Relaxed point defects in CaSn4Te5 (R-3m)

Each is one defect in a periodic cell, named by the atoms that it adds and removes. Nearby atoms may have rearranged, and its site needn't be the most stable one. Unless it was free, the lattice is the bulk crystal's, which may come from another functional.

One interstitial Sn atom (Ca7Sn29Te35, charge +3, atomic moments summing to 0.6 μB), relaxed in r2SCAN:
71
Lattice="-9.0299 -7.8201 0 2.2575 -11.7302 0 0 -2.6067 18.476" pbc="T T T"
Ca -4.51 -7.829 -0.001
Te -6.752 -14.374 1.834
Te -2.274 -14.384 1.839
Te -0.012 -10.426 1.826
Te -6.79 -6.548 1.831
Te -2.251 -6.548 1.838
Te 0.027 -2.618 1.831
Te -4.504 -10.455 1.852
Sn -6.83 -16.972 3.563
Sn -4.463 -13.03 3.617
Sn -6.796 -9.148 3.645
Sn -2.284 -9.042 3.649
Sn 0.024 -13.064 3.706
Sn -4.527 -5.227 3.72
Sn 0.042 -5.234 3.72
Te -2.246 -3.965 5.331
Te -6.802 -19.594 5.517
Te -4.545 -15.671 5.534
Te -2.269 -11.755 5.531
Te -6.745 -11.741 5.54
Te -4.518 -7.862 5.544
Te 0.021 -7.81 5.522
Sn -2.701 -14.11 7.184
Sn -8.715 -10.29 7.269
Sn -2.25 -6.831 7.262
Sn -4.561 -18.238 7.399
Sn -6.809 -14.319 7.421
Sn -4.503 -10.398 7.423
Sn 0.046 -10.411 7.396
Sn -2.504 -3.683 8.343
Te -6.758 -16.949 9.236
Te -4.514 -13.04 9.216
Te -2.262 -9.135 9.231
Te -6.754 -9.167 9.255
Te -4.717 -5.459 9.323
Te 0.095 -5.29 9.254
Te 0.154 -12.691 9.406
Sn -4.51 -15.656 11.097
Sn -6.851 -11.711 11.141
Sn -2.233 -11.733 11.135
Sn 0.033 -7.799 11.092
Sn -6.684 -19.448 11.177
Sn -4.49 -7.86 11.166
Sn -2.237 -3.915 11.502
Te -6.784 -14.339 12.943
Te -2.243 -14.342 12.945
Te 0.018 -10.413 12.937
Te -2.234 -6.525 12.927
Te 0.009 -2.603 12.937
Te -4.44 -18.193 12.974
Te -4.52 -10.472 12.964
Sn -6.779 -16.931 14.76
Sn -2.263 -16.919 14.809
Sn -4.594 -13.023 14.783
Sn -0.012 -12.977 14.799
Sn -2.272 -9.206 14.799
Sn -6.721 -9.077 14.809
Sn 0.024 -5.239 14.81
Te -6.767 -19.562 16.602
Te -4.505 -15.656 16.616
Te 0.01 -15.622 16.621
Te -6.753 -11.725 16.61
Te -2.247 -11.732 16.619
Te -4.506 -7.827 16.618
Te 0.004 -7.818 16.609
Ca -4.518 -18.273 18.458
Ca -6.764 -14.352 18.459
Ca -2.259 -14.37 18.464
Ca 0.016 -10.428 18.456
Ca -2.239 -6.513 18.466
Ca -0.004 -2.616 18.465

One interstitial Sn atom (Ca7Sn29Te35, charge +1, atomic moments summing to 0.6 μB), loosely relaxed in r2SCAN:
71
Lattice="-9.0299 -7.8201 0 2.2575 -11.7302 0 0 -2.6067 18.476" pbc="T T T"
Ca -2.256 -11.729 0.002
Ca -4.517 -7.83 0.004
Te -6.71 -14.359 1.814
Te -2.275 -14.35 1.822
Te -0.003 -10.342 1.807
Te -6.806 -6.542 1.802
Te -2.248 -6.547 1.825
Te 0.008 -2.603 1.799
Te -4.512 -10.437 1.863
Sn -6.766 -16.913 3.604
Sn -4.458 -13.04 3.691
Sn 0.031 -13.018 3.663
Sn -6.803 -9.149 3.655
Sn -2.247 -9.073 3.661
Sn -4.518 -5.209 3.681
Sn 0.021 -5.227 3.692
Te -2.232 -3.858 5.179
Te -6.812 -19.565 5.527
Te -4.46 -15.655 5.543
Te -6.774 -11.716 5.546
Te -4.58 -7.858 5.516
Te 0.061 -7.791 5.494
Te -2.26 -11.741 5.554
Sn -2.268 -6.999 7.195
Sn -2.463 -14.159 7.302
Sn 0.208 -2.427 7.286
Sn -4.559 -18.251 7.424
Sn -6.724 -14.335 7.418
Sn -4.529 -10.442 7.416
Sn 0.038 -10.416 7.456
Sn -2.28 -4.231 8.22
Te -6.791 -16.937 9.243
Te -4.475 -13.055 9.231
Te -6.793 -9.157 9.24
Te 0.031 -12.77 9.338
Te -2.29 -9.151 9.279
Te -2.56 -17.132 9.404
Te 0.319 -5.354 9.372
Sn -6.824 -19.486 11.116
Sn -4.556 -15.646 11.137
Sn -2.206 -11.691 11.122
Sn 0.024 -7.814 11.132
Sn -6.789 -11.691 11.173
Sn -4.555 -7.819 11.174
Sn -2.289 -3.859 11.402
Te -2.26 -14.333 12.939
Te -2.259 -6.507 12.916
Te -0.016 -2.603 12.918
Te -4.513 -18.213 12.984
Te -6.804 -14.313 12.976
Te 0.009 -10.45 12.984
Te -4.478 -10.439 13.016
Sn -6.781 -16.918 14.763
Sn -2.297 -16.933 14.777
Sn -4.586 -12.987 14.795
Sn -0.018 -12.999 14.809
Sn -2.28 -9.158 14.773
Sn -6.724 -9.083 14.776
Sn -0.009 -5.208 14.788
Te -6.761 -19.546 16.6
Te -4.498 -15.634 16.628
Te -0.013 -15.634 16.64
Te -6.771 -11.718 16.628
Te -2.249 -11.721 16.633
Te -4.516 -7.836 16.622
Te 0.005 -7.784 16.631
Ca -4.508 -18.262 18.449
Ca 0.032 -10.394 18.443
Ca -6.76 -14.336 18.463
Ca 2.23 -14.322 18.459
Ca -2.259 -6.513 18.466

Te in place of one Ca atom (Ca6Sn28Te36, charge -1, atomic moments summing to 0.6 μB), relaxed in r2SCAN:
70
Lattice="-9.0299 -7.8201 0 2.2575 -11.7302 0 0 -2.6067 18.476" pbc="T T T"
Ca -4.518 -15.654 0.019
Ca -6.776 -11.733 0.008
Te 2.255 -11.727 0.007
Ca -4.529 -7.808 0.027
Te 0.094 -10.484 1.793
Te -4.514 -10.443 1.839
Te -2.236 -6.52 1.848
Te -6.776 -14.352 1.857
Te -2.24 -14.336 1.853
Te 0.002 -2.717 1.933
Te -6.551 -6.398 2.055
Sn -6.696 -16.952 3.733
Sn -6.735 -9.106 3.723
Sn -4.484 -5.203 3.719
Sn 0.018 -5.161 3.706
Sn 0.05 -13.061 3.758
Sn -4.486 -13.04 3.754
Sn -2.213 -9.129 3.756
Te -6.75 -19.557 5.57
Te -4.501 -15.632 5.584
Te -6.765 -11.726 5.572
Te -2.247 -11.741 5.555
Te -4.462 -7.855 5.555
Te 0.001 -7.869 5.578
Te -2.17 -3.879 5.64
Sn -4.495 -18.268 7.424
Sn -6.746 -14.335 7.397
Sn -2.223 -14.328 7.418
Sn -4.518 -10.428 7.405
Sn 0.019 -10.406 7.385
Sn -2.225 -6.523 7.406
Sn -0.013 -2.631 7.397
Te -6.773 -16.941 9.218
Te -4.523 -13.042 9.239
Te -6.747 -9.117 9.227
Te -2.252 -9.115 9.241
Te -4.516 -5.214 9.24
Te -0.027 -13.04 9.252
Te -0.001 -5.216 9.261
Sn -6.76 -19.525 11.081
Sn -4.549 -15.633 11.075
Sn -6.793 -11.751 11.095
Sn -2.256 -11.729 11.075
Sn -4.551 -7.828 11.062
Sn -0.029 -7.82 11.083
Sn -2.281 -3.888 11.057
Te -4.606 -18.279 12.834
Te -6.776 -14.288 12.899
Te -2.312 -14.301 12.922
Te -4.528 -10.415 12.922
Te -0.008 -10.43 12.904
Te -2.274 -6.522 12.892
Te -0.023 -2.599 12.906
Sn -4.566 -13.025 14.722
Sn -6.824 -9.095 14.719
Sn -2.289 -9.115 14.721
Sn -0.077 -5.203 14.743
Sn -6.791 -16.996 14.767
Sn -2.293 -16.955 14.753
Sn -0.039 -13.05 14.751
Te -0.225 -15.76 16.423
Te -6.777 -19.439 16.545
Te -4.539 -15.637 16.628
Te -2.261 -11.714 16.64
Te -4.535 -7.821 16.626
Te 0.002 -7.803 16.621
Te -6.869 -11.672 16.684
Ca -2.247 -14.35 18.454
Ca 0.002 -10.422 18.472
Ca -2.257 -6.503 18.462

Ca in place of one Te atom (Ca8Sn28Te34, charge +2), relaxed in r2SCAN:
70
Lattice="-9.0299 -7.8201 0 2.2575 -11.7302 0 0 -2.6067 18.476" pbc="T T T"
Ca -6.777 -11.709 0.006
Ca -2.281 -11.742 0.013
Ca -4.506 -7.835 -0.002
Ca -2.254 -3.915 0.022
Te -6.782 -14.363 1.843
Te -4.529 -10.426 1.845
Te 0 -10.439 1.838
Te -6.768 -6.528 1.834
Te -2.283 -14.354 1.866
Te -2.252 -6.538 1.867
Te -0.009 -2.572 1.858
Sn -6.764 -16.954 3.626
Sn -4.61 -13.121 3.706
Sn -2.185 -9.164 3.697
Sn -6.774 -9.018 3.678
Sn 0.051 -13.051 3.752
Sn -4.485 -5.163 3.763
Sn -0.04 -5.24 3.758
Te -4.508 -15.645 5.544
Te -0.03 -7.817 5.514
Te -6.78 -19.583 5.569
Te -2.311 -11.755 5.59
Te -6.794 -11.707 5.62
Te -4.468 -7.835 5.595
Te -2.255 -3.912 5.593
Ca -6.81 -16.918 7.377
Sn -2.134 -6.508 7.437
Sn -2.307 -14.456 7.453
Sn -0.442 -10.74 7.545
Sn -4.501 -10.417 7.491
Sn -0.048 -2.52 7.466
Sn -6.756 -13.8 7.594
Sn -6.339 -6.781 7.557
Te -0.058 -13.063 9.278
Te -4.506 -12.988 9.283
Te -6.75 -9.135 9.276
Te -2.27 -9.139 9.283
Te -4.469 -5.253 9.282
Te 0.012 -5.146 9.288
Sn -6.76 -19.113 10.923
Sn -4.789 -15.847 10.976
Sn 0.28 -7.957 11.036
Sn -6.74 -11.754 11.224
Sn -2.239 -11.673 11.212
Sn -4.545 -7.853 11.199
Sn -2.255 -3.914 11.253
Te -4.542 -18.221 12.895
Te -6.753 -14.37 12.896
Te -2.274 -14.358 12.902
Te 0.052 -10.416 12.896
Te -2.224 -6.545 12.891
Te -0.006 -2.578 12.909
Te -4.502 -10.416 12.956
Sn -2.198 -16.956 14.704
Sn -0.064 -13.095 14.708
Sn -0.023 -5.122 14.691
Sn -6.784 -16.953 14.845
Sn -4.491 -13.061 14.8
Sn -6.818 -9.138 14.798
Sn -2.241 -9.081 14.831
Te -6.75 -19.528 16.629
Te -4.527 -15.621 16.611
Te -0.013 -15.643 16.58
Te -6.779 -11.708 16.583
Te -2.271 -11.746 16.607
Te -4.485 -7.826 16.606
Te 0.007 -7.821 16.635
Ca -4.493 -18.235 18.459
Ca -0.025 -10.431 18.46
Ca 0 -2.614 18.457

Ca in place of one Te atom (Ca8Sn28Te34, charge +4), relaxed in r2SCAN:
70
Lattice="-9.0299 -7.8201 0 2.2575 -11.7302 0 0 -2.6067 18.476" pbc="T T T"
Ca -6.76 -11.692 0.014
Ca -2.276 -11.745 0.007
Ca -4.495 -7.836 0.012
Ca -2.266 -3.897 0.033
Te -6.741 -14.364 1.848
Te -4.517 -10.433 1.807
Te -6.801 -6.557 1.849
Te -0.002 -2.572 1.846
Te -2.298 -14.362 1.85
Te -0.016 -10.396 1.861
Te -2.239 -6.535 1.854
Sn -6.764 -16.942 3.44
Sn -4.564 -13.106 3.679
Sn 0.069 -13.079 3.749
Sn -2.193 -9.153 3.677
Sn -6.788 -9.042 3.681
Sn -0.061 -5.241 3.76
Sn -4.481 -5.138 3.758
Te -6.774 -19.709 5.516
Te -4.406 -15.565 5.491
Te -0.135 -7.776 5.461
Te -2.253 -3.918 5.587
Te -6.788 -11.804 5.688
Te -2.22 -11.708 5.663
Te -4.563 -7.795 5.661
Ca -6.786 -16.935 6.828
Sn -2.294 -14.431 7.42
Sn -2.147 -6.507 7.41
Sn -0.031 -2.549 7.417
Sn -4.505 -10.431 7.456
Sn -0.395 -10.686 7.622
Sn -6.374 -6.74 7.63
Sn -6.76 -13.881 7.673
Te -0.046 -13.075 9.286
Te -4.5 -12.98 9.298
Te -6.733 -9.159 9.291
Te -2.313 -9.165 9.295
Te -4.443 -5.234 9.294
Te -0.008 -5.151 9.307
Sn -6.787 -19.566 11.119
Sn -4.473 -15.655 11.162
Sn -6.738 -11.765 11.203
Sn -2.238 -11.654 11.194
Sn -4.575 -7.849 11.185
Sn -0.003 -7.773 11.163
Sn -2.256 -3.905 11.214
Te -2.365 -14.436 12.838
Te -2.131 -6.566 12.827
Te -0.003 -2.439 12.805
Te -4.503 -18.244 12.947
Te -6.764 -14.325 12.936
Te -4.508 -10.417 12.949
Te -0.004 -10.424 12.948
Sn -6.787 -16.949 14.758
Sn -2.327 -16.916 14.831
Sn -4.562 -13.022 14.795
Sn 0.04 -12.977 14.833
Sn -2.259 -9.166 14.794
Sn -6.741 -9.083 14.793
Sn 0.003 -5.279 14.839
Te -6.805 -19.538 16.603
Te -4.505 -15.657 16.592
Te -0.013 -15.633 16.598
Te -6.764 -11.719 16.605
Te -2.25 -11.726 16.604
Te -4.511 -7.823 16.614
Te 0.014 -7.76 16.612
Ca -4.493 -18.259 18.466
Ca -0.025 -10.404 18.471
Ca -0.023 -2.629 18.461

Ca in place of one Te atom (Ca8Sn28Te34, charge -2), loosely relaxed in r2SCAN:
70
Lattice="-9.0299 -7.8201 0 2.2575 -11.7302 0 0 -2.6067 18.476" pbc="T T T"
Te -2.28 -14.355 1.821
Te -6.785 -14.322 1.834
Te -4.529 -10.438 1.808
Te -0.031 -10.449 1.835
Te -6.778 -6.541 1.838
Te -2.259 -6.538 1.823
Te -0.007 -2.62 1.812
Sn -6.76 -16.941 3.731
Sn -4.525 -13.034 3.732
Sn -0.01 -13.008 3.733
Sn -6.754 -9.114 3.736
Sn -2.247 -9.129 3.731
Sn -4.498 -5.227 3.728
Sn 0.024 -5.19 3.726
Te -6.783 -19.552 5.525
Te -4.531 -15.642 5.52
Te -6.786 -11.737 5.536
Te -2.268 -11.736 5.535
Te -4.532 -7.83 5.539
Te -0.015 -7.825 5.53
Te -2.275 -3.927 5.543
Sn -4.529 -18.27 7.422
Sn -6.753 -14.324 7.419
Sn -2.258 -14.327 7.402
Sn -4.489 -10.397 7.426
Sn 0.014 -10.385 7.423
Sn -2.239 -6.513 7.408
Sn -0.005 -2.624 7.403
Te -6.8 -16.943 9.189
Te -2.268 -16.942 9.193
Te -4.528 -13.03 9.195
Te -0.002 -13.039 9.198
Te -6.781 -9.107 9.188
Te -2.256 -9.128 9.213
Te -0.014 -5.21 9.189
Sn -6.761 -19.533 11.08
Sn -4.448 -15.556 11.123
Sn -6.797 -11.791 11.137
Sn -2.225 -11.728 11.113
Sn -4.585 -7.813 11.09
Sn 0.038 -7.831 11.134
Sn -2.277 -3.894 11.063
Te -4.498 -18.26 12.865
Te -6.779 -14.287 12.856
Te -2.277 -14.34 12.863
Te -4.538 -10.411 12.883
Te -0.006 -10.404 12.872
Te -2.265 -6.508 12.885
Te 0.014 -2.599 12.863
Sn -2.254 -16.911 14.728
Sn -4.53 -13.062 14.747
Sn -2.265 -9.119 14.745
Sn -0.004 -5.216 14.705
Ca -6.801 -9.095 14.792
Sn -6.782 -17.277 14.998
Sn 0.279 -12.888 14.991
Te -0.012 -15.655 16.599
Te -4.501 -15.621 16.601
Te -6.75 -11.752 16.57
Te -2.3 -11.717 16.593
Te -4.492 -7.798 16.595
Te -0.04 -7.786 16.59
Sn -6.757 -19.564 16.654
Ca -4.556 -18.262 18.444
Ca -6.787 -14.327 18.436
Ca 2.248 -14.318 18.432
Ca 0.017 -10.44 18.414
Ca -2.266 -14.34 18.456
Ca -4.516 -10.421 18.459
Ca -2.27 -6.525 18.467

Ca in place of one Te atom (Ca8Sn28Te34, charge -4), relaxed in r2SCAN:
70
Lattice="-9.0299 -7.8201 0 2.2575 -11.7302 0 0 -2.6067 18.476" pbc="T T T"
Ca -4.596 -15.623 0.019
Ca 0.047 -7.763 0.087
Te 0.016 -2.55 1.64
Te -2.237 -14.458 1.706
Te -0.049 -10.435 1.731
Te -6.806 -6.579 1.682
Te -6.728 -14.212 1.814
Te -4.415 -10.461 1.771
Te -2.31 -6.526 1.813
Sn -4.487 -13.031 3.429
Sn -2.157 -9.114 3.489
Sn -4.652 -5.199 3.529
Sn -6.959 -8.868 3.675
Sn 0.318 -12.859 3.753
Sn 0.056 -4.479 3.992
Sn -6.736 -19.177 5.264
Te -4.676 -15.685 5.419
Te -2.139 -11.742 5.462
Te -4.5 -7.868 5.482
Te -0.035 -7.653 5.481
Te -6.318 -11.794 5.568
Te -2.708 -4.034 5.566
Sn -0.006 -2.53 6.209
Sn -0.024 -10.183 6.918
Sn -4.425 -18.135 6.96
Sn -2.487 -14.365 7.226
Sn -6.774 -14.288 7.326
Sn -4.34 -10.376 7.334
Sn -2.243 -6.488 7.263
Ca -6.779 -19.808 8.372
Te -0.021 -5.162 9.2
Te -2.303 -16.917 9.253
Te -6.749 -16.821 9.287
Te -0.329 -13.168 9.264
Te -4.575 -13.014 9.308
Te -6.461 -9.259 9.31
Te -2.175 -9.095 9.312
Sn 0.017 -7.642 10.94
Sn -2.356 -3.893 10.938
Sn -4.524 -15.618 11.002
Sn -6.798 -11.712 10.998
Sn -2.254 -11.677 11.001
Sn -4.438 -7.792 10.973
Sn -6.804 -19.49 11.514
Te -4.524 -18.256 12.935
Te -6.749 -14.337 12.973
Te -2.255 -14.307 12.96
Te -4.566 -10.388 12.974
Te -0.002 -10.43 12.966
Te -2.22 -6.516 12.997
Te -0.016 -2.583 12.957
Sn -6.752 -16.875 14.742
Sn -2.186 -16.856 14.721
Sn -4.516 -12.988 14.693
Sn -0.058 -12.976 14.744
Sn -6.797 -9.147 14.728
Sn 0.006 -5.275 14.727
Sn -2.397 -9.052 14.765
Te -6.824 -19.491 16.641
Te -0.014 -15.682 16.614
Te -4.486 -15.644 16.601
Te -6.784 -11.708 16.634
Te -4.53 -7.811 16.615
Te 0.027 -7.806 16.622
Te -2.223 -11.696 16.657
Ca -2.235 -14.363 18.432
Ca -6.708 -14.341 18.436
Ca 2.224 -14.263 18.392
Ca -2.249 -6.568 18.426
Ca -4.515 -10.422 18.45

Ca in place of one Te atom (Ca8Sn28Te34, charge +1, atomic moments summing to 0.5 μB), relaxed in r2SCAN:
70
Lattice="-9.0299 -7.8201 0 2.2575 -11.7302 0 0 -2.6067 18.476" pbc="T T T"
Ca -6.778 -11.707 0.011
Ca -2.278 -11.739 0.009
Ca -2.261 -3.909 0.022
Te 0.001 -10.451 1.848
Te -4.527 -10.427 1.846
Te -6.767 -6.532 1.839
Te -6.783 -14.358 1.854
Te -2.278 -14.357 1.877
Te -2.25 -6.539 1.867
Te -0.009 -2.578 1.867
Sn -6.764 -16.956 3.64
Sn -4.598 -13.119 3.73
Sn -2.226 -9.139 3.729
Sn -6.753 -8.988 3.708
Sn -0.048 -5.247 3.749
Sn 0.058 -13.025 3.759
Sn -4.505 -5.164 3.79
Te -4.521 -15.647 5.549
Te -0.023 -7.818 5.537
Te -6.771 -19.564 5.59
Te -2.309 -11.763 5.591
Te -6.793 -11.701 5.619
Te -4.476 -7.832 5.593
Te -2.257 -3.913 5.594
Sn -2.138 -6.515 7.409
Ca -6.816 -16.902 7.453
Sn -2.295 -14.429 7.455
Sn -4.519 -10.421 7.479
Sn -0.059 -2.51 7.47
Sn -6.765 -13.785 7.601
Sn -0.459 -10.713 7.582
Sn -6.366 -6.726 7.704
Te -0.067 -13.066 9.275
Te -4.501 -12.977 9.274
Te -6.744 -9.152 9.297
Te -2.295 -9.132 9.295
Te -4.418 -5.243 9.311
Te 0.005 -5.143 9.286
Sn -6.685 -18.935 10.759
Sn -4.813 -16.031 10.751
Sn 0.292 -8.05 10.853
Sn -2.24 -11.688 11.24
Sn -4.547 -7.851 11.231
Sn -6.747 -11.795 11.256
Sn -2.221 -3.903 11.3
Te -4.57 -18.202 12.854
Te -6.761 -14.383 12.878
Te -2.246 -14.333 12.925
Te 0.049 -10.4 12.885
Te -2.241 -6.535 12.905
Te 0.009 -2.608 12.935
Te -4.506 -10.416 12.97
Sn 0.005 -5.171 14.638
Sn -2.159 -16.964 14.699
Sn -0.069 -13.102 14.69
Sn -6.808 -16.934 14.834
Sn -4.517 -13.109 14.762
Sn -6.818 -9.148 14.823
Sn -2.194 -9.111 14.793
Te -6.742 -19.523 16.639
Te -4.537 -15.612 16.619
Te -0.031 -15.636 16.594
Te -6.786 -11.701 16.585
Te -2.266 -11.741 16.607
Te -4.496 -7.819 16.622
Te 0.004 -7.829 16.653
Ca -4.493 -18.232 18.462
Ca -4.503 -10.444 18.463
Ca -0.021 -10.445 18.466
Ca -0.013 -2.616 18.456

Ca in place of one Te atom (Ca8Sn28Te34, charge -1, atomic moments summing to 0.5 μB), relaxed in r2SCAN:
70
Lattice="-9.0299 -7.8201 0 2.2575 -11.7302 0 0 -2.6067 18.476" pbc="T T T"
Ca -4.539 -15.613 0.013
Ca 2.222 -11.734 0.003
Ca -0.022 -7.817 0.014
Te -6.805 -14.313 1.844
Te -2.275 -14.339 1.838
Te -4.542 -10.432 1.813
Te -0.037 -10.438 1.842
Te -6.791 -6.521 1.828
Te -2.287 -6.52 1.842
Te -0.037 -2.615 1.83
Sn -6.756 -16.947 3.729
Sn -4.517 -13.031 3.737
Sn 0 -13.02 3.739
Sn -6.753 -9.113 3.726
Sn -2.259 -9.129 3.741
Sn -4.508 -5.225 3.733
Sn 0.015 -5.198 3.74
Te -6.786 -19.549 5.535
Te -4.536 -15.634 5.536
Te -6.794 -11.72 5.54
Te -4.539 -7.822 5.546
Te -0.02 -7.823 5.535
Te -2.286 -3.913 5.548
Te -2.288 -11.727 5.551
Sn -4.517 -18.272 7.417
Sn -6.747 -14.325 7.407
Sn -2.256 -14.341 7.396
Sn -4.489 -10.41 7.422
Sn 0.027 -10.404 7.41
Sn -2.234 -6.519 7.407
Sn 0.01 -2.631 7.404
Te -6.804 -16.936 9.196
Te -2.27 -16.932 9.201
Te -4.538 -13.023 9.205
Te -0.013 -13.024 9.213
Te -6.796 -9.103 9.21
Te -2.262 -9.111 9.222
Te -0.018 -5.204 9.2
Sn -6.771 -19.528 11.061
Sn -4.444 -15.572 11.12
Sn -6.765 -11.814 11.112
Sn -2.208 -11.747 11.104
Sn -4.534 -7.848 11.064
Sn 0.05 -7.846 11.114
Sn -2.279 -3.916 11.054
Te -4.514 -18.243 12.882
Te -6.771 -14.296 12.873
Te -2.276 -14.335 12.871
Te -4.533 -10.413 12.871
Te -0.011 -10.41 12.87
Te -2.271 -6.506 12.89
Te 0.004 -2.601 12.879
Sn -2.243 -16.924 14.719
Sn -4.504 -13.05 14.739
Ca -6.75 -9.124 14.728
Sn -2.241 -9.138 14.73
Sn -0.002 -5.246 14.72
Sn -6.687 -17.205 14.893
Sn 0.299 -12.977 14.889
Sn -6.759 -19.55 16.611
Te -4.515 -15.611 16.604
Te -0.011 -15.64 16.59
Te -6.787 -11.721 16.58
Te -2.271 -11.711 16.599
Te -4.54 -7.798 16.597
Te -0.023 -7.82 16.602
Ca -6.804 -14.32 18.446
Ca -2.268 -14.331 18.46
Ca -4.523 -10.423 18.454
Ca -2.282 -6.529 18.457

Sn in place of one Te atom (Ca7Sn29Te34, charge -2), relaxed in r2SCAN:
70
Lattice="-9.0299 -7.8201 0 2.2575 -11.7302 0 0 -2.6067 18.476" pbc="T T T"
Ca -4.516 -15.629 0
Ca -9.023 -7.817 -0.002
Te -6.793 -14.35 1.837
Te -2.255 -14.354 1.839
Te 0.006 -10.452 1.835
Te -4.517 -10.439 1.832
Te -6.772 -6.508 1.834
Te -2.251 -6.535 1.839
Te 0 -2.622 1.839
Sn -6.749 -16.952 3.719
Sn 0.014 -13.019 3.739
Sn -4.515 -5.237 3.748
Sn 0.045 -5.215 3.744
Sn -4.46 -13.013 3.775
Sn -6.746 -9.167 3.778
Sn -2.274 -9.104 3.776
Te -6.77 -19.56 5.547
Te -2.275 -11.759 5.545
Te -6.77 -11.712 5.542
Te -4.497 -7.835 5.548
Te -4.513 -15.654 5.554
Te 0.002 -7.83 5.559
Te -2.259 -3.92 5.564
Sn -2.237 -14.311 7.392
Sn -4.503 -10.434 7.399
Sn -2.265 -6.535 7.396
Sn 0.035 -2.624 7.403
Sn -4.632 -18.17 7.521
Sn -6.763 -14.513 7.513
Sn 0.161 -10.351 7.512
Sn -6.772 -16.946 9.232
Te -4.505 -13.025 9.237
Te -0.006 -13.04 9.231
Te -6.761 -9.129 9.238
Te -2.255 -9.123 9.229
Te -4.508 -5.217 9.238
Te -0.007 -5.206 9.231
Sn -4.664 -15.731 10.948
Sn -6.78 -19.377 10.961
Sn 0.125 -7.904 10.951
Sn -2.272 -11.755 11.078
Sn -6.797 -11.717 11.073
Sn -4.49 -7.813 11.068
Sn -2.268 -3.908 11.073
Te -4.511 -18.243 12.908
Te -6.768 -14.328 12.919
Te -2.238 -14.308 12.922
Te -4.506 -10.417 12.909
Te 0.006 -10.415 12.917
Te -2.267 -6.505 12.923
Te 0.004 -2.624 12.929
Sn -2.233 -16.966 14.691
Sn -6.785 -16.945 14.744
Sn -4.523 -13.052 14.73
Sn -0.049 -13.065 14.697
Sn -6.815 -9.124 14.726
Sn -2.253 -9.103 14.729
Sn -0.014 -5.174 14.691
Te -6.746 -19.534 16.633
Te -4.516 -15.615 16.631
Te 0.007 -15.631 16.637
Te -6.764 -11.713 16.633
Te -2.253 -11.718 16.629
Te -4.512 -7.8 16.629
Te 0.005 -7.831 16.633
Ca -6.774 -14.341 18.471
Ca -2.255 -14.339 18.474
Ca -4.511 -10.42 18.473
Ca 0.005 -10.437 18.47
Ca -2.252 -6.524 18.473
